Relaxed structures from a DFT study of SiH2CH3 adsorbed on Ru(0001)

They can include metastable forms and reference structures, such as a clean host or a free molecule. Learned potentials proposed many of the starting structures, and made any amorphous part.

A slab (CH5Ru64Si), relaxed in rev-vdW-DF2 with the first 32 atoms held:
71
Lattice="10.8425 0 0 -5.4212 9.3898 0 0 0 22.5" pbc="T T F"
Ru 0 1.565 6
Ru 2.711 1.565 6
Ru 5.421 1.565 6
Ru 8.132 1.565 6
Ru -1.355 3.912 6
Ru 1.355 3.912 6
Ru 4.066 3.912 6
Ru 6.777 3.912 6
Ru -2.711 6.26 6
Ru 0 6.26 6
Ru 2.711 6.26 6
Ru 5.421 6.26 6
Ru -4.066 8.607 6
Ru -1.355 8.607 6
Ru 1.355 8.607 6
Ru 4.066 8.607 6
Ru 1.355 0.783 8.138
Ru 4.066 0.783 8.138
Ru 6.777 0.783 8.138
Ru 9.487 0.783 8.138
Ru 0 3.13 8.138
Ru 2.711 3.13 8.138
Ru 5.421 3.13 8.138
Ru 8.132 3.13 8.138
Ru -1.355 5.477 8.138
Ru 1.355 5.477 8.138
Ru 4.066 5.477 8.138
Ru 6.777 5.477 8.138
Ru -2.711 7.825 8.138
Ru 0 7.825 8.138
Ru 2.711 7.825 8.138
Ru 5.421 7.825 8.138
Ru 5.426 6.243 10.231
Ru 0.006 1.571 10.26
Ru 2.727 1.57 10.252
Ru 5.428 1.556 10.282
Ru 8.128 1.571 10.252
Ru -1.345 3.905 10.274
Ru 1.36 3.904 10.272
Ru 4.069 3.909 10.277
Ru 6.79 3.908 10.279
Ru -2.707 6.263 10.274
Ru 0.006 6.261 10.268
Ru 2.722 6.263 10.273
Ru -4.056 8.598 10.256
Ru -1.354 8.606 10.27
Ru 1.369 8.605 10.271
Ru 4.071 8.597 10.258
Ru 4.087 0.779 12.328
Ru 6.76 0.781 12.329
Ru 5.427 3.13 12.332
Ru 0.007 3.183 12.335
Ru 2.728 3.154 12.331
Ru 8.122 3.15 12.331
Ru -1.356 5.482 12.329
Ru 1.358 5.481 12.328
Ru 4.066 5.484 12.327
Ru 6.782 5.486 12.326
Ru -2.686 7.806 12.34
Ru 0.002 7.833 12.332
Ru 2.694 7.804 12.342
Ru 1.396 0.815 12.402
Ru 9.453 0.814 12.401
Ru 5.426 7.789 12.355
H 1.45 1.019 14.086
H 9.396 1.022 14.084
Si 5.423 9.294 14.156
C 5.424 9.182 16.023
H -4.526 8.631 16.353
H 4.53 8.638 16.357
H 0.008 0.792 16.481

A slab (CH5Ru64Si), relaxed in rev-vdW-DF2 with the first 32 atoms held:
71
Lattice="10.8425 0 0 -5.4212 9.3898 0 0 0 22.5" pbc="T T F"
Ru 0 1.565 6
Ru 2.711 1.565 6
Ru 5.421 1.565 6
Ru 8.132 1.565 6
Ru -1.355 3.912 6
Ru 1.355 3.912 6
Ru 4.066 3.912 6
Ru 6.777 3.912 6
Ru -2.711 6.26 6
Ru 0 6.26 6
Ru 2.711 6.26 6
Ru 5.421 6.26 6
Ru -4.066 8.607 6
Ru -1.355 8.607 6
Ru 1.355 8.607 6
Ru 4.066 8.607 6
Ru 1.355 0.783 8.138
Ru 4.066 0.783 8.138
Ru 6.777 0.783 8.138
Ru 9.487 0.783 8.138
Ru 0 3.13 8.138
Ru 2.711 3.13 8.138
Ru 5.421 3.13 8.138
Ru 8.132 3.13 8.138
Ru -1.355 5.477 8.138
Ru 1.355 5.477 8.138
Ru 4.066 5.477 8.138
Ru 6.777 5.477 8.138
Ru -2.711 7.825 8.138
Ru 0 7.825 8.138
Ru 2.711 7.825 8.138
Ru 5.421 7.825 8.138
Ru -2.705 6.272 10.243
Ru 0.008 1.565 10.277
Ru 2.718 1.558 10.267
Ru 5.428 1.566 10.276
Ru 8.139 1.558 10.277
Ru -1.353 3.906 10.264
Ru 1.358 3.908 10.264
Ru 4.078 3.909 10.265
Ru 6.788 3.906 10.262
Ru 0.01 6.263 10.271
Ru 2.719 6.251 10.285
Ru 5.424 6.262 10.269
Ru -4.062 8.598 10.254
Ru -1.343 8.598 10.253
Ru 1.368 8.606 10.275
Ru 4.069 8.605 10.275
Ru 1.364 0.769 12.331
Ru 4.063 0.771 12.33
Ru 6.776 0.784 12.33
Ru 9.499 0.786 12.331
Ru 0.009 3.107 12.332
Ru 2.713 3.128 12.328
Ru 5.42 3.105 12.332
Ru 8.134 3.078 12.329
Ru 1.379 5.475 12.33
Ru 4.05 5.475 12.331
Ru 0.023 7.841 12.332
Ru 2.715 7.814 12.334
Ru 5.41 7.838 12.332
Ru -1.288 5.431 12.41
Ru 6.714 5.428 12.414
Ru -2.704 7.917 12.38
H -1.099 5.205 14.053
H 6.538 5.22 14.062
Si -2.705 6.31 14.109
C -2.701 6.373 15.978
H -3.594 6.908 16.332
H -1.805 6.904 16.329
H -2.703 5.357 16.398

A slab (CH5Ru64Si), relaxed in rev-vdW-DF2 with the first 32 atoms held:
71
Lattice="10.8425 0 0 -5.4212 9.3898 0 0 0 22.5" pbc="T T F"
Ru 0 1.565 6
Ru 2.711 1.565 6
Ru 5.421 1.565 6
Ru 8.132 1.565 6
Ru -1.355 3.912 6
Ru 1.355 3.912 6
Ru 4.066 3.912 6
Ru 6.777 3.912 6
Ru -2.711 6.26 6
Ru 0 6.26 6
Ru 2.711 6.26 6
Ru 5.421 6.26 6
Ru -4.066 8.607 6
Ru -1.355 8.607 6
Ru 1.355 8.607 6
Ru 4.066 8.607 6
Ru 1.355 0.783 8.138
Ru 4.066 0.783 8.138
Ru 6.777 0.783 8.138
Ru 9.487 0.783 8.138
Ru 0 3.13 8.138
Ru 2.711 3.13 8.138
Ru 5.421 3.13 8.138
Ru 8.132 3.13 8.138
Ru -1.355 5.477 8.138
Ru 1.355 5.477 8.138
Ru 4.066 5.477 8.138
Ru 6.777 5.477 8.138
Ru -2.711 7.825 8.138
Ru 0 7.825 8.138
Ru 2.711 7.825 8.138
Ru 5.421 7.825 8.138
Ru -1.338 8.612 10.231
Ru 0.008 1.555 10.271
Ru 2.714 1.554 10.273
Ru 5.426 1.564 10.277
Ru 8.142 1.564 10.282
Ru -1.354 3.912 10.27
Ru 1.358 3.907 10.268
Ru 4.075 3.913 10.272
Ru 6.78 3.896 10.252
Ru -2.698 6.257 10.256
Ru -0.001 6.255 10.274
Ru 2.723 6.255 10.274
Ru 5.419 6.251 10.26
Ru -4.055 8.608 10.258
Ru 1.365 8.598 10.279
Ru 4.059 8.608 10.252
Ru 1.365 0.807 12.342
Ru 4.06 0.779 12.327
Ru 6.78 0.778 12.332
Ru 9.48 0.798 12.329
Ru -0.006 3.124 12.332
Ru 2.709 3.125 12.328
Ru 5.41 3.103 12.332
Ru 8.145 3.113 12.328
Ru 4.023 5.445 12.335
Ru -1.327 5.466 12.34
Ru 1.352 5.476 12.329
Ru -0.005 7.815 12.325
Ru 2.688 7.823 12.331
Ru 6.769 5.426 12.402
Ru -2.677 7.839 12.355
Ru 5.377 7.838 12.402
H 6.622 5.273 14.085
H 5.163 7.788 14.083
Si -3.984 7.089 14.156
C -3.891 7.146 16.023
H -2.972 6.645 16.36
H -3.864 8.194 16.353
H 6.083 6.648 16.478

A slab (CH5Ru64Si), relaxed in rev-vdW-DF2 with the first 32 atoms held:
71
Lattice="10.8425 0 0 -5.4212 9.3898 0 0 0 22.5" pbc="T T F"
Ru 0 1.565 6
Ru 2.711 1.565 6
Ru 5.421 1.565 6
Ru 8.132 1.565 6
Ru -1.355 3.912 6
Ru 1.355 3.912 6
Ru 4.066 3.912 6
Ru 6.777 3.912 6
Ru -2.711 6.26 6
Ru 0 6.26 6
Ru 2.711 6.26 6
Ru 5.421 6.26 6
Ru -4.066 8.607 6
Ru -1.355 8.607 6
Ru 1.355 8.607 6
Ru 4.066 8.607 6
Ru 1.355 0.783 8.138
Ru 4.066 0.783 8.138
Ru 6.777 0.783 8.138
Ru 9.487 0.783 8.138
Ru 0 3.13 8.138
Ru 2.711 3.13 8.138
Ru 5.421 3.13 8.138
Ru 8.132 3.13 8.138
Ru -1.355 5.477 8.138
Ru 1.355 5.477 8.138
Ru 4.066 5.477 8.138
Ru 6.777 5.477 8.138
Ru -2.711 7.825 8.138
Ru 0 7.825 8.138
Ru 2.711 7.825 8.138
Ru 5.421 7.825 8.138
Ru 6.797 3.901 10.244
Ru 0.004 1.563 10.267
Ru 2.719 1.565 10.264
Ru 5.43 1.555 10.269
Ru 8.13 1.56 10.255
Ru -1.352 3.917 10.255
Ru 1.368 3.906 10.277
Ru 4.073 3.912 10.262
Ru -2.698 6.257 10.268
Ru 0.01 6.258 10.274
Ru 2.714 6.258 10.278
Ru 5.425 6.254 10.262
Ru -4.061 8.6 10.264
Ru -1.353 8.606 10.285
Ru 1.362 8.599 10.274
Ru 4.078 8.6 10.278
Ru 1.356 0.782 12.328
Ru 4.056 0.762 12.332
Ru 6.785 0.756 12.332
Ru 9.484 0.791 12.329
Ru -0.009 3.129 12.329
Ru 2.694 3.135 12.332
Ru -1.328 5.483 12.332
Ru 1.359 5.467 12.331
Ru 4.03 5.498 12.328
Ru -2.698 7.844 12.332
Ru -0.001 7.826 12.334
Ru 2.721 7.827 12.331
Ru 5.409 7.837 12.332
Ru 5.353 3.092 12.416
Ru 8.213 3.083 12.374
Ru 6.775 5.555 12.416
H 5.079 3.062 14.065
Si 6.83 3.882 14.111
H 6.665 5.809 14.064
C 6.898 3.844 15.979
H 6.917 2.802 16.327
H 7.81 4.351 16.325
H 6.021 4.35 16.41
